Relaxed surfaces of Hf3ScC4 (Pm-3m)

Miller indices refer to the conventional cell with roughly a = 4.6 Å. A slab's termination, or an adsorbate's site, needn't be the most stable one. Unless it was free, the lattice is the bulk crystal's, which may come from another functional.

A (100) slab (12 C, 9 Hf and 3 Sc atoms), relaxed in PBEsol with the first 8 atoms held:
24
Lattice="4.604 0 0 0 4.604 0 0 0 26.5101" pbc="T T F"
Sc 0 0 12.104
C 2.302 0 12.104
C 0 2.302 12.104
Hf 2.302 2.302 12.104
C 0 0 14.406
Hf 2.302 0 14.406
Hf 0 2.302 14.406
C 2.302 2.302 14.406
Sc 0 0 7.505
C 2.302 0 7.523
C 0 2.302 7.523
Hf 2.302 2.302 7.554
C 0 0 9.808
Hf 2.302 0 9.807
Hf 0 2.302 9.807
C 2.302 2.302 9.777
Sc 0 0 16.699
C 2.302 0 16.728
C 0 2.302 16.728
Hf 2.302 2.302 16.69
Hf 2.302 0 18.939
Hf 0 2.302 18.939
C 2.302 2.302 18.988
C 0 0 19.098
